Relaxed structures: P63/mmc Hf(0001) on P-3m1 HfS2(0001)

4 cells of Hf(0001) on 3 of HfS2(0001), with [2-1-10] along [1-100]; the film is strained by −1.2% and −1.2% in the plane and +0.5% along its normal. The learned potential PET-MAD placed the film on the substrate, for up to three pairs of terminations. DFT then relaxed up to 6 Å on each side of the interface, with the rest of the substrate held and the rest of the film rigid, and the same atoms of each slab alone.

The strained slab of P63/mmc Hf(0001) alone (Hf20), relaxed in r2SCAN+rVV10:
20
Lattice="0 6.287 0 -5.4447 -3.1435 0 0 0 23.04" pbc="T T F"
Hf -3.682 -1.209 6.551
Hf -0.96 0.363 6.551
Hf -3.682 1.934 6.551
Hf -0.96 3.506 6.551
Hf -4.594 0.356 8.926
Hf -1.871 1.928 8.926
Hf -4.594 3.5 8.926
Hf -1.871 5.072 8.926
Hf -3.684 -1.212 11.52
Hf -0.962 0.36 11.52
Hf -3.684 1.931 11.52
Hf -0.962 3.503 11.52
Hf -4.594 0.353 14.091
Hf -1.871 1.925 14.091
Hf -4.594 3.496 14.091
Hf -1.871 5.068 14.091
Hf -3.691 -1.228 16.528
Hf -0.968 0.344 16.528
Hf -3.691 1.916 16.528
Hf -0.968 3.488 16.528
